Relaxed surfaces of Cu2WS4 (P-42m)

Miller indices refer to the conventional cell with roughly a = 5.4 Å, c = 5.5 Å. A slab's termination, or an adsorbate's site, needn't be the most stable one. Unless it was free, the lattice is the bulk crystal's, which may come from another functional.

A (001) slab (6 Cu, 12 S and 3 W atoms), relaxed in r2SCAN+rVV10:
21
Lattice="5.3758 0 0 0 5.3758 0 0 0 27.3277" pbc="T T F"
S 4.088 1.288 7.166
S 1.288 4.088 7.166
W 0 0 8.455
Cu 2.688 0 8.463
Cu 0 2.688 8.463
S 1.285 1.285 9.752
S 4.09 4.09 9.752
S 4.088 1.288 12.372
S 1.288 4.088 12.372
W 0 0 13.664
Cu 2.688 0 13.664
Cu 0 2.688 13.664
S 1.288 1.288 14.955
S 4.088 4.088 14.955
S 4.09 1.285 17.575
S 1.285 4.09 17.575
W 0 0 18.873
Cu 2.688 0 18.865
Cu 0 2.688 18.865
S 1.288 1.288 20.162
S 4.088 4.088 20.162

A (001) slab (8 Cu, 16 S and 4 W atoms), relaxed in r2SCAN+rVV10 with the first 10 atoms held:
28
Lattice="5.3758 0 0 0 5.3758 0 0 0 32.3325" pbc="T T F"
W 0 0 13.664
Cu 2.688 0 13.664
Cu 0 2.688 13.664
S 1.276 1.276 14.953
S 4.1 4.1 14.953
S 4.1 1.276 17.38
S 1.276 4.1 17.38
W 0 0 18.669
Cu 2.688 0 18.669
Cu 0 2.688 18.669
S 4.088 1.288 7.166
S 1.288 4.088 7.166
W 0 0 8.454
Cu 2.688 0 8.463
Cu 0 2.688 8.463
S 1.285 1.285 9.753
S 4.09 4.09 9.753
S 4.086 1.29 12.372
S 1.29 4.086 12.372
S 1.29 1.29 19.96
S 4.086 4.086 19.96
S 4.09 1.285 22.58
S 1.285 4.09 22.58
W 0 0 23.878
Cu 2.688 0 23.869
Cu 0 2.688 23.869
S 1.288 1.288 25.167
S 4.088 4.088 25.167
